Relaxed structures from a DFT study of acetylacetone (enol) adsorbed on amorphous Al2O3 with 7.2 F per nm²

They can include metastable forms and reference structures, such as a clean host or a free molecule. Learned potentials proposed many of the starting structures, and made any amorphous part.

A slab (Al36C5F8H14O55), relaxed in r2SCAN+rVV10 with the first 52 atoms held:
118
Lattice="10.3634 0 0 -0.0736 10.699 0 0 0 32" pbc="T T F"
H 0.559 4.656 5
H 9.607 0.713 5.199
H 5.632 10.403 5.731
O 0.467 5.129 5.829
O 9.748 10.666 5.761
H 9.216 6.821 6.071
O 5.081 10.394 6.52
H 5.85 3.325 6.611
H 1.074 0.032 6.696
O 8.667 6.339 6.703
O 9.895 2.857 6.856
O 7.309 9.059 6.923
O 7.394 1.112 7.008
O 5.21 2.731 7.013
O 2.407 3.369 7.13
Al 9.449 4.684 7.081
Al 1.776 5.05 7.104
O 2.843 6.349 7.106
Al 8.641 10.293 7.097
O 1.708 0.529 7.281
Al 1.059 2.227 7.485
Al 5.694 1.061 7.626
O 7.882 4.029 7.639
O 9.609 8.793 7.656
Al 8.473 2.212 7.85
Al 5.698 9.097 7.78
Al 8.071 7.673 7.858
O 3.776 9.044 8.201
Al 3.864 3.176 8.336
O 0.419 4.942 8.326
O 9.387 0.712 8.424
Al 3.141 7.388 8.432
O 4.031 1.361 8.509
O 6.329 7.542 8.528
Al 2.936 10.63 8.5
O 5.972 10.427 8.972
Al 6.879 4.149 9.114
O 0.801 2.328 9.245
O 5.134 4.168 9.174
Al 10.305 8.272 9.16
O 1.593 7.613 9.329
O 9.011 7.104 9.36
O 7.605 2.534 9.503
O 2.728 4.054 9.619
Al 0.226 0.58 9.739
O 4.096 6.629 9.674
Al 0.954 4.024 9.782
O 1.936 10.629 9.955
O 7.274 5.504 10.122
Al 5.875 6.843 10.183
O 9.971 9.604 10.252
Al 4.009 4.947 10.604
Al 8.88 5.938 10.695
Al 5.894 10.09 10.684
O 10.068 4.595 10.88
Al 8.128 1.85 11.044
Al 1.989 7.235 11.045
O 9.802 1.267 11.228
O 6.344 8.382 11.229
O 7.004 0.57 11.479
O 2.489 5.621 11.539
O 5.216 5.727 11.641
O 0.32 7.451 11.664
Al 2.594 10.431 11.686
O 4.46 10.551 11.668
Al 10.082 9.138 11.909
O 2.771 8.532 11.983
O 8.031 3.252 12.102
O 2.287 1.437 12.318
O 5.182 2.514 12.286
O 8.629 5.939 12.477
O 0.898 10.194 12.596
Al 0.441 1.216 12.745
Al 9.517 4.317 12.713
Al 5.733 0.707 12.922
F 0.386 3.013 12.942
Al 7.065 8.475 12.978
O 8.848 8.54 12.976
Al 3.591 2.339 13.056
Al 6.606 3.207 13.162
Al 2.255 5.217 13.28
Al 9.927 6.944 13.346
Al 5.159 5.989 13.372
O 0.547 5.439 13.478
O 3.157 3.847 13.659
Al 2.741 8.125 13.719
O 6.624 10.011 13.714
O 3.471 6.517 13.853
O 6.482 7.074 13.873
O 6.131 4.652 13.997
F 4.258 1.029 14.055
O 9.51 1.185 14.058
O 6.782 1.719 14.058
F 1.05 7.877 14.166
O 8.715 4.106 14.393
Al 7.905 0.478 14.623
Al 7.602 5.599 14.603
F 3.411 9.279 14.677
F 8.999 6.716 14.874
Al 9.422 2.673 15.144
F 0.516 2.94 15.877
F 8.201 10.072 15.865
F 8.258 1.876 16.123
H 5.133 9.665 16.203
H 5.016 3.691 16.349
O 7.136 5.367 16.333
H 7.557 8.866 16.4
O 7.224 7.951 16.637
C 6.007 5.451 16.927
C 5.98 7.911 16.999
C 5.382 6.675 17.208
C 5.262 9.196 17.184
C 5.347 4.163 17.281
H 4.385 6.659 17.624
H 4.276 9.054 17.618
H 6.085 3.491 17.721
H 5.854 9.873 17.804
H 4.492 4.287 17.942

A slab (Al36C5F8H14O55), relaxed in r2SCAN+rVV10 with the first 52 atoms held:
118
Lattice="10.3634 0 0 -0.0736 10.699 0 0 0 32" pbc="T T F"
H 0.559 4.656 5
H 9.607 0.713 5.199
H 5.632 10.403 5.731
O 0.467 5.129 5.829
O 9.748 10.666 5.761
H 9.216 6.821 6.071
O 5.081 10.394 6.52
H 5.85 3.325 6.611
H 1.074 0.032 6.696
O 8.667 6.339 6.703
O 9.895 2.857 6.856
O 7.309 9.059 6.923
O 7.394 1.112 7.008
O 5.21 2.731 7.013
O 2.407 3.369 7.13
Al 9.449 4.684 7.081
Al 1.776 5.05 7.104
O 2.843 6.349 7.106
Al 8.641 10.293 7.097
O 1.708 0.529 7.281
Al 1.059 2.227 7.485
Al 5.694 1.061 7.626
O 7.882 4.029 7.639
O 9.609 8.793 7.656
Al 8.473 2.212 7.85
Al 5.698 9.097 7.78
Al 8.071 7.673 7.858
O 3.776 9.044 8.201
Al 3.864 3.176 8.336
O 0.419 4.942 8.326
O 9.387 0.712 8.424
Al 3.141 7.388 8.432
O 4.031 1.361 8.509
O 6.329 7.542 8.528
Al 2.936 10.63 8.5
O 5.972 10.427 8.972
Al 6.879 4.149 9.114
O 0.801 2.328 9.245
O 5.134 4.168 9.174
Al 10.305 8.272 9.16
O 1.593 7.613 9.329
O 9.011 7.104 9.36
O 7.605 2.534 9.503
O 2.728 4.054 9.619
Al 0.226 0.58 9.739
O 4.096 6.629 9.674
Al 0.954 4.024 9.782
O 1.936 10.629 9.955
O 7.274 5.504 10.122
Al 5.875 6.843 10.183
O 9.971 9.604 10.252
Al 4.009 4.947 10.604
Al 8.877 5.943 10.708
Al 5.89 10.095 10.683
O 10.07 4.605 10.889
Al 8.131 1.848 11.044
Al 1.993 7.231 11.046
O 9.805 1.266 11.228
O 6.342 8.382 11.216
O 6.996 0.58 11.47
O 2.492 5.614 11.544
O 5.216 5.726 11.634
O 0.318 7.44 11.661
Al 2.595 10.433 11.685
O 4.454 10.552 11.66
Al 10.084 9.138 11.904
O 2.774 8.527 11.988
O 8.042 3.248 12.109
O 2.286 1.437 12.323
O 5.174 2.514 12.3
O 8.62 5.923 12.516
O 0.901 10.188 12.593
Al 0.44 1.209 12.75
Al 9.531 4.303 12.721
Al 5.729 0.699 12.932
F 0.398 3.011 12.941
Al 7.064 8.489 12.963
O 8.845 8.529 12.952
Al 3.588 2.332 13.075
Al 6.611 3.182 13.163
Al 2.259 5.21 13.284
Al 5.163 5.984 13.361
Al 9.95 6.957 13.352
O 0.552 5.439 13.485
O 3.136 3.833 13.7
Al 2.766 8.124 13.725
O 6.6 10.006 13.682
O 6.487 7.077 13.839
O 3.481 6.505 13.851
O 6.158 4.653 13.962
F 4.253 1.016 14.057
O 9.509 1.182 14.052
O 6.798 1.701 14.062
F 1.07 7.878 14.162
O 8.722 4.106 14.415
Al 7.641 5.634 14.472
Al 7.901 0.425 14.643
F 3.467 9.238 14.703
F 9.013 6.75 14.873
Al 9.417 2.646 15.142
F 8.229 9.969 15.78
F 0.517 2.94 15.868
F 8.266 1.869 16.142
O 7.041 5.561 16.239
H 5.672 8.329 16.232
H 2.723 3.641 16.377
H 6.257 3.974 16.387
O 5.415 3.52 16.625
H 7.379 8.049 16.594
C 6.12 6.318 16.744
C 6.366 7.777 16.874
C 4.563 4.428 17.025
C 4.893 5.772 17.142
C 3.215 3.901 17.321
H 4.142 6.445 17.531
H 2.599 4.628 17.842
H 3.288 2.978 17.896
H 6.163 8.096 17.899

A slab (Al36C5F8H14O55), relaxed in r2SCAN+rVV10 with the first 52 atoms held:
118
Lattice="10.3634 0 0 -0.0736 10.699 0 0 0 32" pbc="T T F"
H 0.559 4.656 5
H 9.607 0.713 5.199
H 5.632 10.403 5.731
O 0.467 5.129 5.829
O 9.748 10.666 5.761
H 9.216 6.821 6.071
O 5.081 10.394 6.52
H 5.85 3.325 6.611
H 1.074 0.032 6.696
O 8.667 6.339 6.703
O 9.895 2.857 6.856
O 7.309 9.059 6.923
O 7.394 1.112 7.008
O 5.21 2.731 7.013
O 2.407 3.369 7.13
Al 9.449 4.684 7.081
Al 1.776 5.05 7.104
O 2.843 6.349 7.106
Al 8.641 10.293 7.097
O 1.708 0.529 7.281
Al 1.059 2.227 7.485
Al 5.694 1.061 7.626
O 7.882 4.029 7.639
O 9.609 8.793 7.656
Al 8.473 2.212 7.85
Al 5.698 9.097 7.78
Al 8.071 7.673 7.858
O 3.776 9.044 8.201
Al 3.864 3.176 8.336
O 0.419 4.942 8.326
O 9.387 0.712 8.424
Al 3.141 7.388 8.432
O 4.031 1.361 8.509
O 6.329 7.542 8.528
Al 2.936 10.63 8.5
O 5.972 10.427 8.972
Al 6.879 4.149 9.114
O 0.801 2.328 9.245
O 5.134 4.168 9.174
Al 10.305 8.272 9.16
O 1.593 7.613 9.329
O 9.011 7.104 9.36
O 7.605 2.534 9.503
O 2.728 4.054 9.619
Al 0.226 0.58 9.739
O 4.096 6.629 9.674
Al 0.954 4.024 9.782
O 1.936 10.629 9.955
O 7.274 5.504 10.122
Al 5.875 6.843 10.183
O 9.971 9.604 10.252
Al 4.009 4.947 10.604
Al 8.878 5.943 10.708
Al 5.89 10.094 10.683
O 10.07 4.605 10.889
Al 8.13 1.847 11.044
Al 1.994 7.23 11.046
O 9.805 1.266 11.228
O 6.342 8.381 11.216
O 6.997 0.579 11.47
O 2.492 5.613 11.544
O 5.216 5.726 11.634
O 0.318 7.44 11.661
Al 2.595 10.432 11.685
O 4.454 10.552 11.66
Al 10.084 9.137 11.904
O 2.775 8.526 11.988
O 8.043 3.247 12.109
O 2.286 1.436 12.323
O 5.176 2.513 12.3
O 8.621 5.922 12.516
O 0.902 10.187 12.593
Al 9.532 4.302 12.721
Al 0.44 1.207 12.75
Al 5.73 0.698 12.931
F 0.397 3.009 12.942
Al 7.063 8.487 12.963
O 8.845 8.529 12.952
Al 3.589 2.332 13.073
Al 6.613 3.181 13.165
Al 2.26 5.209 13.285
Al 5.163 5.982 13.362
Al 9.95 6.956 13.351
O 0.552 5.438 13.484
O 3.138 3.831 13.7
Al 2.766 8.123 13.725
O 6.6 10.004 13.681
O 6.487 7.075 13.84
O 3.481 6.504 13.851
O 6.159 4.652 13.963
F 4.253 1.016 14.057
O 9.509 1.178 14.053
O 6.8 1.699 14.062
F 1.07 7.877 14.161
O 8.723 4.104 14.414
Al 7.642 5.633 14.471
Al 7.901 0.421 14.643
F 3.465 9.237 14.705
F 9.014 6.749 14.872
Al 9.42 2.644 15.141
F 8.221 9.968 15.785
F 0.523 2.937 15.862
F 8.27 1.873 16.145
O 7.053 5.555 16.243
H 2.786 3.537 16.333
H 5.551 8.29 16.268
H 6.325 3.944 16.403
H 7.29 8.062 16.529
O 5.493 3.465 16.629
C 6.101 6.285 16.728
C 6.301 7.753 16.857
C 4.604 4.346 17.006
C 4.886 5.703 17.111
C 3.27 3.779 17.286
H 4.107 6.352 17.485
H 3.364 2.843 17.837
H 2.635 4.478 17.823
H 6.152 8.049 17.899

A slab (Al36C5F8H14O55), relaxed in r2SCAN+rVV10 with the first 52 atoms held:
118
Lattice="10.3634 0 0 -0.0736 10.699 0 0 0 32" pbc="T T F"
H 0.559 4.656 5
H 9.607 0.713 5.199
H 5.632 10.403 5.731
O 0.467 5.129 5.829
O 9.748 10.666 5.761
H 9.216 6.821 6.071
O 5.081 10.394 6.52
H 5.85 3.325 6.611
H 1.074 0.032 6.696
O 8.667 6.339 6.703
O 9.895 2.857 6.856
O 7.309 9.059 6.923
O 7.394 1.112 7.008
O 5.21 2.731 7.013
O 2.407 3.369 7.13
Al 9.449 4.684 7.081
Al 1.776 5.05 7.104
O 2.843 6.349 7.106
Al 8.641 10.293 7.097
O 1.708 0.529 7.281
Al 1.059 2.227 7.485
Al 5.694 1.061 7.626
O 7.882 4.029 7.639
O 9.609 8.793 7.656
Al 8.473 2.212 7.85
Al 5.698 9.097 7.78
Al 8.071 7.673 7.858
O 3.776 9.044 8.201
Al 3.864 3.176 8.336
O 0.419 4.942 8.326
O 9.387 0.712 8.424
Al 3.141 7.388 8.432
O 4.031 1.361 8.509
O 6.329 7.542 8.528
Al 2.936 10.63 8.5
O 5.972 10.427 8.972
Al 6.879 4.149 9.114
O 0.801 2.328 9.245
O 5.134 4.168 9.174
Al 10.305 8.272 9.16
O 1.593 7.613 9.329
O 9.011 7.104 9.36
O 7.605 2.534 9.503
O 2.728 4.054 9.619
Al 0.226 0.58 9.739
O 4.096 6.629 9.674
Al 0.954 4.024 9.782
O 1.936 10.629 9.955
O 7.274 5.504 10.122
Al 5.875 6.843 10.183
O 9.971 9.604 10.252
Al 4.009 4.947 10.604
Al 8.877 5.943 10.708
Al 5.89 10.094 10.683
O 10.07 4.605 10.889
Al 8.131 1.847 11.044
Al 1.994 7.231 11.046
O 9.805 1.266 11.228
O 6.343 8.381 11.216
O 6.997 0.579 11.47
O 2.493 5.614 11.545
O 5.216 5.726 11.634
O 0.318 7.44 11.661
Al 2.596 10.432 11.685
O 4.454 10.552 11.66
Al 10.085 9.137 11.904
O 2.775 8.526 11.987
O 8.043 3.248 12.109
O 2.287 1.436 12.324
O 5.176 2.513 12.3
O 8.621 5.922 12.517
O 0.902 10.187 12.593
Al 9.532 4.302 12.721
Al 0.44 1.208 12.751
Al 5.73 0.698 12.932
F 0.398 3.01 12.942
Al 7.064 8.488 12.962
O 8.846 8.529 12.952
Al 3.589 2.332 13.075
Al 6.613 3.181 13.164
Al 2.26 5.21 13.285
Al 5.164 5.982 13.361
Al 9.951 6.956 13.352
O 0.553 5.438 13.484
O 3.139 3.833 13.699
Al 2.768 8.123 13.724
O 6.6 10.005 13.682
O 6.488 7.076 13.84
O 3.482 6.505 13.852
O 6.16 4.652 13.962
F 4.254 1.016 14.058
O 9.51 1.179 14.054
O 6.799 1.7 14.063
F 1.071 7.877 14.162
O 8.724 4.105 14.413
Al 7.643 5.634 14.47
Al 7.901 0.424 14.645
F 3.468 9.24 14.7
F 9.015 6.75 14.873
Al 9.421 2.646 15.142
F 8.216 9.971 15.789
F 0.524 2.939 15.864
F 8.269 1.875 16.145
O 7.052 5.551 16.239
H 5.742 8.288 16.17
H 2.756 3.6 16.416
H 6.291 3.952 16.383
O 5.455 3.488 16.625
H 7.399 8.022 16.706
C 6.134 6.293 16.769
C 6.363 7.754 16.898
C 4.602 4.382 17.052
C 4.922 5.728 17.186
C 3.263 3.839 17.358
H 4.17 6.385 17.599
H 3.352 2.902 17.909
H 2.651 4.549 17.907
H 6.057 8.1 17.886
